Relaxed structures from a DFT study of Ge on Si's site next to a vacancy of Si in Si (Fd-3m)

They can include metastable forms, forms that only their symmetry keeps from distorting, and reference structures, such as a clean host or a free molecule. Many lattices were held, and may come from another functional. Learned potentials proposed many of the starting structures, and made any amorphous part.

A supercell with the defect (1 Ge and 214 Si atoms, charge +1, net moment 1 μB), relaxed in HSE06:
215
Lattice="16.3327 0 0 0 0 16.3327 0 -16.3327 0" pbc="T T T"
Ge 0.608 -15.725 0.514
Si 6.13 -15.653 0.677
Si 11.569 -15.665 0.689
Si 3.398 -12.935 0.677
Si 8.849 -12.933 0.68
Si 14.285 -12.909 0.682
Si 0.68 -10.203 0.677
Si 6.12 -10.213 0.678
Si 11.567 -10.204 0.68
Si 3.399 -7.483 0.68
Si 8.842 -7.49 0.682
Si 14.289 -7.486 0.683
Si 0.668 -4.763 0.688
Si 6.129 -4.765 0.68
Si 11.561 -4.772 0.69
Si 14.274 -2.058 0.696
Si 3.423 -2.048 0.681
Si 8.847 -2.044 0.684
Si 4.758 -14.297 2.029
Si 10.21 -14.292 2.042
Si 15.605 -14.329 1.999
Si 2.036 -11.574 2.029
Si 7.484 -11.571 2.037
Si 12.921 -11.559 2.047
Si 4.761 -8.849 2.037
Si 10.203 -8.848 2.042
Si 15.652 -8.845 2.041
Si 2.041 -6.122 2.042
Si 7.484 -6.129 2.042
Si 12.926 -6.129 2.045
Si 4.774 -3.411 2.046
Si 10.204 -3.407 2.045
Si 15.639 -3.407 2.044
Si 2.004 -0.728 1.999
Si 7.488 -0.681 2.041
Si 12.926 -0.694 2.044
Si 3.37 -15.652 3.365
Si 8.849 -15.656 3.403
Si 14.277 -15.666 3.404
Si 0.681 -12.963 3.365
Si 6.121 -12.934 3.398
Si 11.568 -12.931 3.403
Si 3.399 -10.212 3.397
Si 8.844 -10.211 3.402
Si 14.291 -10.206 3.402
Si 0.677 -7.484 3.402
Si 6.121 -7.489 3.402
Si 11.565 -7.491 3.406
Si 3.402 -4.765 3.403
Si 8.842 -4.767 3.406
Si 14.282 -4.771 3.409
Si 0.667 -2.055 3.403
Si 11.561 -2.051 3.41
Si 6.126 -2.042 3.402
Si 15.648 -11.588 4.742
Si 4.745 -0.685 4.742
Si 2.033 -14.299 4.75
Si 7.486 -14.293 4.758
Si 12.926 -14.292 4.763
Si 4.763 -11.57 4.757
Si 10.206 -11.57 4.764
Si 2.04 -8.847 4.758
Si 7.485 -8.848 4.763
Si 12.93 -8.849 4.768
Si 4.762 -6.126 4.763
Si 10.207 -6.126 4.766
Si 15.649 -6.129 4.768
Si 2.041 -3.407 4.763
Si 7.484 -3.403 4.767
Si 12.927 -3.406 4.767
Si 10.204 -0.684 4.768
Si 15.65 -0.683 4.762
Si 0.677 -15.655 6.121
Si 6.118 -15.652 6.113
Si 11.568 -15.656 6.123
Si 3.4 -12.933 6.113
Si 8.846 -12.933 6.124
Si 14.291 -12.934 6.12
Si 0.68 -10.215 6.113
Si 6.124 -10.209 6.122
Si 11.568 -10.211 6.127
Si 3.4 -7.487 6.124
Si 8.845 -7.487 6.126
Si 14.289 -7.489 6.13
Si 0.677 -4.765 6.123
Si 6.122 -4.764 6.127
Si 11.567 -4.766 6.13
Si 3.399 -2.042 6.12
Si 8.844 -2.044 6.13
Si 14.289 -2.044 6.124
Si 4.766 -14.29 7.476
Si 10.212 -14.292 7.485
Si 15.655 -14.29 7.481
Si 2.043 -11.567 7.476
Si 7.489 -11.568 7.482
Si 12.934 -11.571 7.486
Si 4.765 -8.844 7.482
Si 10.209 -8.847 7.487
Si 15.651 -8.849 7.488
Si 2.04 -6.12 7.485
Si 7.486 -6.123 7.487
Si 12.931 -6.126 7.49
Si 4.762 -3.399 7.486
Si 10.207 -3.402 7.49
Si 15.652 -3.401 7.484
Si 2.043 -0.678 7.481
Si 7.484 -0.682 7.488
Si 12.931 -0.68 7.484
Si 14.294 -15.652 8.842
Si 3.407 -15.65 8.838
Si 0.683 -12.926 8.838
Si 6.129 -12.929 8.841
Si 11.573 -12.933 8.849
Si 3.404 -10.204 8.841
Si 8.848 -10.208 8.847
Si 6.125 -7.484 8.847
Si 3.401 -4.76 8.848
Si 14.292 -4.76 8.848
Si 0.681 -2.038 8.842
Si 11.573 -2.041 8.848
Si 8.86 -15.651 8.853
Si 14.292 -10.212 8.851
Si 0.681 -7.473 8.853
Si 11.569 -7.487 8.85
Si 8.846 -4.763 8.85
Si 6.121 -2.04 8.851
Si 2.054 -14.278 10.192
Si 7.496 -14.289 10.202
Si 12.941 -14.295 10.212
Si 4.771 -11.562 10.199
Si 10.214 -11.569 10.208
Si 15.661 -11.571 10.21
Si 2.044 -8.837 10.202
Si 7.489 -8.844 10.207
Si 12.935 -8.846 10.21
Si 4.764 -6.118 10.208
Si 10.209 -6.123 10.21
Si 15.649 -6.103 10.226
Si 2.038 -3.392 10.211
Si 7.487 -3.398 10.21
Si 12.93 -3.403 10.208
Si 4.762 -0.672 10.209
Si 10.23 -0.684 10.227
Si 15.658 -0.675 10.203
Si 0.694 -15.639 11.546
Si 6.137 -15.65 11.56
Si 11.604 -15.647 11.6
Si 3.412 -12.921 11.559
Si 8.856 -12.931 11.569
Si 14.292 -12.932 11.572
Si 0.683 -10.196 11.56
Si 6.129 -10.204 11.567
Si 11.573 -10.209 11.571
Si 3.402 -7.477 11.569
Si 8.848 -7.485 11.571
Si 14.292 -7.481 11.573
Si 6.125 -4.76 11.571
Si 11.571 -4.762 11.572
Si 0.686 -4.729 11.6
Si 3.401 -2.041 11.571
Si 8.852 -2.041 11.573
Si 14.296 -2.037 11.562
Si 4.787 -14.276 12.909
Si 10.217 -14.297 12.937
Si 15.691 -14.288 12.932
Si 7.495 -11.565 12.927
Si 12.941 -11.571 12.934
Si 2.056 -11.546 12.91
Si 4.768 -8.838 12.927
Si 10.214 -8.844 12.932
Si 15.655 -8.842 12.928
Si 2.036 -6.115 12.936
Si 7.489 -6.119 12.932
Si 12.932 -6.119 12.932
Si 4.762 -3.392 12.934
Si 10.213 -3.401 12.932
Si 7.49 -0.678 12.928
Si 2.046 -0.642 12.93
Si 15.63 -3.349 12.982
Si 12.983 -0.704 12.983
Si 8.849 -15.654 14.294
Si 3.437 -15.635 14.27
Si 14.377 -15.65 14.314
Si 11.597 -12.953 14.286
Si 0.698 -12.896 14.27
Si 6.134 -12.925 14.287
Si 3.408 -10.199 14.287
Si 8.858 -10.212 14.289
Si 14.295 -10.202 14.292
Si 0.678 -7.483 14.293
Si 6.121 -7.475 14.289
Si 11.571 -7.481 14.294
Si 8.851 -4.761 14.294
Si 14.285 -4.76 14.307
Si 3.38 -4.736 14.286
Si 0.683 -1.954 14.313
Si 6.13 -2.038 14.291
Si 11.573 -2.048 14.307
Si 2.054 -14.279 15.591
Si 7.489 -14.289 15.649
Si 4.761 -11.572 15.642
Si 15.658 -11.563 15.647
Si 2.043 -8.843 15.649
Si 4.769 -0.675 15.647
Si 12.97 -14.326 15.683
Si 10.225 -11.583 15.657
Si 7.483 -8.849 15.653
Si 12.931 -8.844 15.652
Si 4.75 -6.108 15.657
Si 10.204 -6.128 15.655
Si 15.651 -6.125 15.655
Si 2.006 -3.362 15.681
Si 7.489 -3.402 15.652
Si 12.926 -3.407 15.667
Si 10.208 -0.682 15.655
